Relaxed crystal structures

AgSbO3 (C2/m), relaxed in r2SCAN:
{"group": "C2/m", "cell": {"a": 5.208, "b": 9.455, "c": 7.28, "beta": 127.15}, "sites": [["Ag", "4h", 0, 0.3562, 0.5], ["Sb", "4g", 0, 0.3392, 0], ["O", "4i", 0.5336, 0, 0.1899], ["O", "8j", 0.9748, 0.197, 0.1936]]}

AgSbO3 (P23), no spin, relaxed in r2SCAN:
{"group": "P23", "cell": {"a": 9.369}, "sites": [["Ag", "4e", 0.153, 0.153, 0.153], ["Ag", "4e", 0.8056, 0.8056, 0.8056], ["Ag", "4e", 0.3351, 0.3351, 0.3351], ["Sb", "6g", 0.1614, 0, 0.5], ["Sb", "6h", 0.6614, 0.5, 0], ["O", "6f", 0.3595, 0, 0], ["O", "6i", 0.8619, 0.5, 0.5], ["O", "12j", 0.0009, 0.3311, 0.286], ["O", "12j", 0.4986, 0.8341, 0.7887]]}

Ag14Sb12O37 (P3), relaxed in r2SCAN:
{"group": "P3", "cell": {"a": 5.332, "c": 36.296}, "sites": [["Ag", "1a", 0, 0, 0.9326], ["Ag", "1a", 0, 0, 0.0559], ["Ag", "1c", "2/3", "1/3", 0.0817], ["Ag", "1c", "2/3", "1/3", 0.2103], ["Ag", "1b", "1/3", "2/3", 0.2357], ["Ag", "1b", "1/3", "2/3", 0.3646], ["Ag", "1a", 0, 0, 0.39], ["Ag", "1a", 0, 0, 0.5189], ["Ag", "1c", "2/3", "1/3", 0.5443], ["Ag", "1c", "2/3", "1/3", 0.6726], ["Ag", "1b", "1/3", "2/3", 0.699], ["Ag", "3d", 0.6221, 0.6307, 0.8488], ["Sb", "1b", "1/3", "2/3", -0.0066], ["Sb", "1c", "2/3", "1/3", 0.9915], ["Sb", "1a", 0, 0, 0.1482], ["Sb", "1b", "1/3", "2/3", 0.1447], ["Sb", "1c", "2/3", "1/3", 0.3025], ["Sb", "1a", 0, 0, 0.299], ["Sb", "1b", "1/3", "2/3", 0.4567], ["Sb", "1c", "2/3", "1/3", 0.4532], ["Sb", "1a", 0, 0, 0.6111], ["Sb", "1b", "1/3", "2/3", 0.6076], ["Sb", "1c", "2/3", "1/3", 0.7635], ["Sb", "1a", 0, 0, 0.7633], ["O", "1a", 0, 0, 0.872], ["O", "3d", 0.003, 0.386, 0.9622], ["O", "3d", 0.9957, 0.6126, 0.0235], ["O", "3d", 0.6734, 0.7204, 0.116], ["O", "3d", 0.6599, 0.9441, 0.1774], ["O", "3d", 0.34, 0.0535, 0.2702], ["O", "3d", 0.3266, 0.2773, 0.3316], ["O", "3d", 0.0067, 0.387, 0.4245], ["O", "3d", 0.9933, 0.6108, 0.4859], ["O", "3d", 0.6733, 0.7202, 0.5788], ["O", "3d", 0.6599, 0.9437, 0.6403], ["O", "3d", 0.3347, 0.0537, 0.7329], ["O", "3d", 0.3357, 0.2886, 0.7945]]}

Ag14Sb12O37 (R-3), relaxed in r2SCAN:
{"group": "R-3", "cell": {"a": 13.403, "c": 16.27}, "sites": [["Ag", "6c", 0, 0, 0.2097], ["Ag", "18f", 0.176, 0.0922, 0.9353], ["Ag", "18f", 0.4219, 0.2086, 0.8955], ["Sb", "18f", 0.9386, 0.7182, 0.2223], ["Sb", "18f", 0.9406, 0.721, 0.7189], ["O", "3a", 0, 0, 0], ["O", "18f", 0.2412, 0.1215, 0.122], ["O", "18f", 0.2438, 0.1229, 0.6181], ["O", "18f", 0.7927, 0.9217, 0.2099], ["O", "18f", 0.7911, 0.9198, 0.7066], ["O", "18f", 0.9826, 0.3022, 0.0136], ["O", "18f", 0.9814, 0.3028, 0.5142]]}
